Relaxed structures: Fm-3m CaSe(100) on I4/mmm Ba2ZnN2(001)

1 cell of CaSe(100) on 1 of Ba2ZnN2(001), with [01-1] along [010]; the film is strained by −1.0% and −1.0% in the plane and +0.6% along its normal. The learned potential PET-MAD placed the film on the substrate, for up to three pairs of terminations. DFT then relaxed up to 6 Å on each side of the interface, with the rest of the substrate held and the rest of the film rigid, and the same atoms of each slab alone.

The interface (8 Ba, 7 Ca, 8 N, 7 Se and 4 Zn atoms), relaxed in r2SCAN+rVV10:
34
Lattice="4.1458 0 0 0 4.1458 0 0 0 57.6" pbc="T T F"
Ba 0.011 4.144 6.825
N 2.083 2.071 7.212
Zn 2.076 2.073 9.018
N 2.069 2.079 10.835
Ba 4.143 4.145 10.976
Ba 2.073 2.073 13.41
N 0 0 13.591
Zn 0 0 15.416
N 0 0 17.24
Ba 2.073 2.073 17.421
Ba 0 0 19.867
N 2.073 2.073 20.048
Zn 2.073 2.073 21.873
N 2.073 2.073 23.697
Ba 0 0 23.878
Ba 2.071 2.075 26.306
N 4.145 4.143 26.517
Zn 4.14 0.009 28.338
Ba 2.064 2.086 30.117
N 4.135 0.019 30.156
Ca 4.134 0.018 32.79
Se 2.061 2.092 33.098
Se 4.13 0.021 35.907
Ca 2.057 2.094 36
Ca 4.127 0.022 38.917
Se 2.054 2.095 38.917
Se 4.127 0.022 41.894
Ca 2.054 2.095 41.894
Ca 4.127 0.022 44.87
Se 2.054 2.095 44.87
Se 4.127 0.022 47.818
Ca 2.057 2.097 47.856
Ca 4.128 0.022 50.723
Se 2.055 2.095 50.84

The strained slab of Fm-3m CaSe(100) alone (7 Ca and 7 Se atoms), relaxed in r2SCAN+rVV10:
14
Lattice="4.1458 0 0 0 4.1458 0 0 0 32" pbc="T T F"
Se 2.063 2.101 7.056
Ca 4.136 0.028 7.169
Ca 2.059 2.1 10.034
Se 4.131 0.029 10.073
Ca 4.135 0.028 13.021
Se 2.062 2.101 13.021
Se 4.135 0.028 15.998
Ca 2.062 2.101 15.998
Ca 4.135 0.028 18.974
Se 2.062 2.101 18.974
Se 4.135 0.028 21.922
Ca 2.066 2.103 21.96
Ca 4.136 0.028 24.827
Se 2.063 2.1 24.944
